Relaxed structures from a DFT study of Pt vacancy in Pt2Al3 (P-3m1)

They can include metastable forms and reference structures, such as a clean host or a free molecule. Learned potentials proposed many of the starting structures, and made any amorphous part.

A periodic cell (Al81Pt53), relaxed in r2SCAN:
134
Lattice="12.636 0 0 -6.318 10.9431 0 0 0 15.5747" pbc="T T T"
Al 6.318 3.643 0.011
Al -4.207 7.298 0.011
Al 0 7.302 0.009
Al 4.208 7.298 0.009
Al -2.101 10.941 0.009
Al 2.101 10.941 0.009
Pt 4.19 2.445 0.868
Pt 8.447 2.446 0.869
Pt -2.106 6.053 0.868
Pt 2.106 6.055 0.868
Pt 6.318 6.08 0.865
Pt -4.234 9.741 0.869
Pt 0 9.728 0.86
Pt 4.234 9.74 0.869
Al 2.137 1.199 1.82
Al 6.319 1.231 1.825
Al 10.499 1.197 1.82
Al 0.001 4.901 1.82
Al 4.214 4.865 1.833
Al 8.422 4.865 1.833
Al -2.118 8.504 1.824
Al 2.119 8.505 1.824
Al 6.319 8.51 1.833
Al 0.001 2.432 3.309
Al 4.221 2.438 3.362
Al 8.415 2.438 3.362
Al -2.115 6.085 3.362
Al 2.115 6.085 3.362
Al 6.319 6.08 3.36
Al -4.212 9.717 3.362
Al 0.001 9.727 3.353
Al 4.213 9.717 3.362
Pt 2.096 1.222 4.305
Pt 6.318 1.216 4.325
Pt 10.54 1.222 4.305
Pt 0 4.852 4.305
Pt 4.215 4.865 4.331
Pt 8.422 4.866 4.331
Pt -2.105 8.512 4.325
Pt 2.106 8.512 4.325
Pt 6.319 8.509 4.331
Al 0 0.001 5.2
Al 4.206 0.004 5.182
Al 8.43 0.004 5.182
Al -2.105 3.648 5.201
Al 2.106 3.648 5.2
Al 6.318 3.649 5.189
Al -4.212 7.296 5.189
Al 0.001 7.289 5.182
Al 4.213 7.296 5.189
Pt 0.001 2.432 6.047
Pt 0 9.728 6.049
Pt 4.208 2.431 6.053
Pt 8.428 2.43 6.053
Pt -2.102 6.077 6.053
Pt 2.103 6.078 6.053
Pt 6.319 6.08 6.063
Pt -4.212 9.732 6.053
Pt 4.213 9.732 6.053
Al 2.103 1.218 7.021
Al 6.318 1.212 7.02
Al 10.534 1.218 7.021
Al 0.001 4.86 7.021
Al 4.212 4.864 7.025
Al 8.425 4.864 7.025
Al -2.102 8.514 7.02
Al 2.103 8.514 7.02
Al 6.318 8.513 7.025
Al 0 9.728 8.548
Al 0 2.432 8.556
Al 4.21 2.43 8.552
Al 8.427 2.43 8.552
Al -2.103 6.079 8.552
Al 2.103 6.079 8.552
Al 6.318 6.08 8.555
Al -4.211 9.731 8.552
Al 4.212 9.731 8.552
Pt 2.105 1.217 9.521
Pt 6.318 1.216 9.516
Pt 10.532 1.217 9.522
Pt 0 4.862 9.522
Pt 4.211 4.863 9.519
Pt 8.426 4.863 9.519
Pt -2.105 8.512 9.516
Pt 2.106 8.512 9.516
Pt 6.318 8.513 9.519
Al 0 0.005 10.394
Al 4.211 0.001 10.385
Al 8.426 0.001 10.385
Al -2.102 3.646 10.396
Al 2.102 3.646 10.394
Al 6.318 3.646 10.386
Al -4.21 7.297 10.386
Al 0 7.294 10.385
Al 4.211 7.297 10.386
Pt 6.319 6.08 11.246
Pt 0.001 9.728 11.248
Pt 0.001 2.432 11.275
Pt 4.21 2.432 11.252
Pt 8.427 2.431 11.252
Pt -2.104 6.079 11.252
Pt 2.105 6.079 11.251
Pt -4.212 9.73 11.252
Pt 4.213 9.73 11.252
Al 2.096 1.222 12.232
Al 6.319 1.215 12.212
Al 10.541 1.222 12.232
Al 0.001 4.852 12.232
Al 4.213 4.865 12.218
Al 8.424 4.864 12.218
Al -2.104 8.513 12.212
Al 2.105 8.512 12.212
Al 6.318 8.511 12.218
Al 4.221 2.434 13.745
Al 8.417 2.434 13.746
Al -2.112 6.086 13.746
Al 2.112 6.086 13.746
Al 6.319 6.08 13.744
Al -4.209 9.72 13.746
Al 0 9.728 13.74
Al 4.209 9.72 13.746
Al 0 2.433 13.823
Pt 2.098 1.221 14.746
Pt 6.319 1.215 14.711
Pt 10.539 1.221 14.746
Pt 0.001 4.854 14.747
Pt 4.212 4.864 14.713
Pt 8.424 4.864 14.713
Pt -2.104 8.512 14.711
Pt 2.105 8.513 14.711
Pt 6.319 8.512 14.713
Al 0 0.051 15.497
Al -2.061 3.622 15.495
Al 2.062 3.622 15.497

A periodic cell (Al81Pt53), relaxed in r2SCAN:
134
Lattice="12.636 0 0 -6.318 10.9431 0 0 0 15.5747" pbc="T T T"
Al 4.209 0.002 0.016
Al 8.416 0.002 0.008
Al 6.309 3.643 0.013
Al -4.206 7.313 0.007
Pt 0.004 9.731 0.847
Pt 4.192 2.437 0.893
Pt 8.439 2.448 0.869
Pt -2.118 6.056 0.87
Pt 2.117 6.075 0.866
Pt 6.332 6.089 0.859
Pt -4.242 9.749 0.905
Pt 4.222 9.728 0.855
Al 1.997 1.185 1.764
Al 6.33 1.218 1.82
Al 10.471 1.167 1.812
Al 4.278 4.931 1.81
Al 8.422 4.864 1.843
Al -0.028 4.986 1.799
Al -2.107 8.5 1.822
Al 2.112 8.519 1.818
Al 6.299 8.501 1.833
Pt 2.048 3.549 2.595
Al 0.001 9.726 3.347
Al 0.028 2.322 3.428
Al 8.415 2.426 3.368
Al 4.332 2.469 3.391
Al -2.11 6.091 3.37
Al 6.321 6.088 3.372
Al 2.131 6.171 3.38
Al -4.225 9.653 3.378
Al 4.213 9.705 3.358
Pt 6.304 1.194 4.32
Pt 10.565 1.201 4.285
Pt 0.014 4.849 4.298
Pt 4.202 4.87 4.324
Pt 8.426 4.869 4.343
Pt -2.1 8.532 4.321
Pt 2.108 8.528 4.332
Pt 6.314 8.521 4.335
Al 8.436 0.014 5.183
Al -2.102 3.646 5.175
Al 6.332 3.656 5.207
Al -4.206 7.289 5.182
Al 0.001 7.286 5.177
Al 4.217 7.298 5.204
Al 0.05 0.02 5.295
Al 4.183 0.019 5.301
Al 2.109 3.545 5.278
Pt 4.227 2.425 6.032
Pt 2.107 6.056 6.047
Pt -4.204 9.741 6.012
Pt 0.009 9.725 6.047
Pt 4.218 9.741 6.049
Pt -0.012 2.429 6.05
Pt 8.438 2.43 6.052
Pt -2.095 6.07 6.054
Pt 6.326 6.082 6.071
Al 2.107 1.22 6.949
Al 6.346 1.208 7.026
Al 10.521 1.219 7.032
Al 0.001 4.856 7.028
Al 4.218 4.86 7.027
Al 8.431 4.859 7.028
Al -2.088 8.5 7.015
Al 2.108 8.509 7.021
Al 6.316 8.509 7.023
Al 4.208 2.426 8.543
Al -4.209 9.737 8.529
Al 0.005 9.725 8.547
Al 0.003 2.426 8.561
Al 8.428 2.43 8.56
Al -2.099 6.075 8.553
Al 2.105 6.076 8.55
Al 6.317 6.077 8.559
Al 4.209 9.73 8.55
Pt 2.107 1.214 9.494
Pt 6.321 1.212 9.518
Pt 10.527 1.214 9.533
Pt 0.001 4.864 9.525
Pt 4.21 4.864 9.518
Pt 8.426 4.861 9.514
Pt -2.103 8.513 9.505
Pt 2.106 8.511 9.518
Pt 6.317 8.515 9.511
Al 0.003 0.005 10.383
Al 4.208 0.002 10.371
Al 8.425 0 10.386
Al -2.102 3.645 10.394
Al 2.102 3.64 10.383
Al 6.318 3.646 10.381
Al -4.212 7.296 10.379
Al -0.001 7.294 10.384
Al 4.213 7.296 10.383
Pt 4.212 2.433 11.24
Pt -2.111 6.08 11.247
Pt 2.107 6.078 11.247
Pt 6.318 6.079 11.247
Pt -4.212 9.723 11.232
Pt -0.003 2.432 11.271
Pt 8.424 2.435 11.261
Pt -0.003 9.728 11.251
Pt 4.215 9.728 11.254
Al 2.1 1.215 12.204
Al 6.311 1.22 12.212
Al 10.537 1.223 12.236
Al -0.003 4.857 12.223
Al 4.21 4.861 12.215
Al 8.42 4.867 12.218
Al -2.11 8.514 12.205
Al 2.105 8.509 12.207
Al 6.322 8.51 12.215
Al 4.205 2.429 13.737
Al -2.127 6.1 13.739
Al 2.1 6.083 13.738
Al 6.315 6.08 13.743
Al -4.205 9.72 13.733
Al -0.007 9.731 13.737
Al 4.211 9.725 13.742
Al 0.003 2.435 13.816
Al 8.406 2.442 13.751
Pt 2.11 1.204 14.715
Pt 6.304 1.22 14.711
Pt -0.014 4.873 14.733
Pt 4.191 4.853 14.718
Pt 8.417 4.87 14.718
Pt -2.114 8.522 14.713
Pt 2.105 8.519 14.695
Pt 6.327 8.523 14.716
Pt 10.538 1.23 14.753
Al -0.007 0.053 15.47
Al -2.075 3.632 15.464
Al 2.016 3.599 15.487
Al 0 7.311 15.558
Al 4.212 7.301 15.561

A periodic cell (Al81Pt53), relaxed in r2SCAN:
134
Lattice="12.636 0 0 -6.318 10.9431 0 0 0 15.5747" pbc="T T T"
Al 4.216 0.015 0.015
Al 6.314 3.648 0.008
Al -4.205 7.319 0.013
Al 0.002 7.316 0.007
Pt 0.006 9.735 0.847
Pt 4.185 2.461 0.905
Pt 8.446 2.468 0.871
Pt -2.104 6.073 0.869
Pt 2.119 6.085 0.855
Pt 6.325 6.077 0.859
Pt 4.23 9.735 0.867
Pt -4.218 9.755 0.893
Al 6.335 1.236 1.823
Al 10.416 1.192 1.8
Al 2.091 1.335 1.764
Al 4.22 4.9 1.833
Al 8.431 4.879 1.843
Al 0.02 4.958 1.813
Al 6.302 8.435 1.811
Al -2.094 8.514 1.82
Al 2.11 8.517 1.818
Pt 0.063 0.117 2.593
Al 0.009 9.741 3.348
Al 8.419 2.444 3.371
Al 0.116 2.476 3.431
Al 4.277 2.494 3.378
Al -2.098 6.105 3.369
Al 2.135 6.104 3.358
Al 6.32 6.087 3.373
Al -4.177 9.619 3.391
Al 4.154 9.674 3.381
Pt 6.311 1.214 4.322
Pt 10.556 1.225 4.299
Pt 0.038 4.854 4.284
Pt 4.21 4.877 4.335
Pt 8.428 4.874 4.343
Pt -2.087 8.549 4.32
Pt 2.1 8.515 4.332
Pt 6.316 8.531 4.324
Al 8.44 0.018 5.178
Al -2.095 3.659 5.175
Al 6.334 3.659 5.182
Al -4.205 7.294 5.207
Al 0.001 7.292 5.183
Al 4.22 7.304 5.205
Al 4.188 0.03 5.3
Al 0.098 0.063 5.278
Al 2.121 3.609 5.297
Pt 4.212 2.433 6.013
Pt 2.104 6.081 6.049
Pt -4.191 9.732 6.032
Pt 0.014 9.734 6.047
Pt 4.241 9.752 6.048
Pt 8.445 2.441 6.054
Pt 0.004 2.458 6.051
Pt -2.09 6.082 6.052
Pt 6.327 6.085 6.071
Al 2.111 1.227 6.949
Al 6.344 1.22 7.015
Al 10.545 1.233 7.029
Al 0 4.885 7.033
Al 4.221 4.88 7.023
Al 8.439 4.874 7.029
Al -2.078 8.505 7.026
Al 2.117 8.524 7.022
Al 6.332 8.522 7.027
Al 4.213 2.438 8.53
Al -4.201 9.748 8.543
Al 0.012 9.738 8.547
Al 0.014 2.446 8.562
Al 8.439 2.442 8.554
Al -2.094 6.091 8.56
Al 2.11 6.095 8.551
Al 6.327 6.096 8.559
Al 4.222 9.744 8.55
Pt 2.117 1.23 9.494
Pt 6.326 1.227 9.505
Pt 10.538 1.228 9.526
Pt 0.008 4.882 9.533
Pt 4.216 4.877 9.511
Pt 8.435 4.877 9.514
Pt -2.093 8.524 9.518
Pt 2.114 8.526 9.518
Pt 6.325 8.527 9.518
Al 0.012 0.021 10.383
Al 4.216 0.016 10.371
Al 8.432 0.016 10.384
Al -2.094 3.66 10.395
Al 2.111 3.656 10.383
Al 6.325 3.661 10.379
Al -4.203 7.31 10.381
Al 0.008 7.309 10.387
Al 4.22 7.309 10.383
Pt 4.223 2.448 11.233
Pt 8.429 2.45 11.247
Pt 6.326 6.094 11.247
Pt -4.205 9.741 11.24
Pt 4.222 9.741 11.248
Pt 0.007 2.448 11.272
Pt -2.1 6.092 11.261
Pt 2.115 6.09 11.255
Pt 0.006 9.744 11.251
Al 2.111 1.236 12.205
Al 6.322 1.232 12.206
Al 10.542 1.236 12.223
Al 0.005 4.868 12.237
Al 4.223 4.875 12.215
Al 8.427 4.88 12.219
Al -2.105 8.529 12.212
Al 2.115 8.528 12.207
Al 6.327 8.528 12.215
Al 4.23 2.443 13.733
Al 8.403 2.454 13.739
Al 2.116 6.096 13.742
Al 6.324 6.096 13.744
Al -4.205 9.749 13.737
Al 0.002 9.746 13.737
Al 4.215 9.745 13.738
Al 0.007 2.441 13.817
Al -2.115 6.104 13.751
Pt 2.127 1.233 14.715
Pt 6.313 1.232 14.713
Pt 10.523 1.237 14.733
Pt 4.214 4.864 14.716
Pt 8.422 4.88 14.718
Pt -2.108 8.534 14.711
Pt 2.107 8.523 14.695
Pt 6.325 8.549 14.718
Pt 0 4.863 14.755
Al 0.005 0.117 15.486
Al -2.07 3.643 15.463
Al 2.065 3.642 15.469
Al 8.418 0.006 15.558
Al 4.215 7.307 15.562
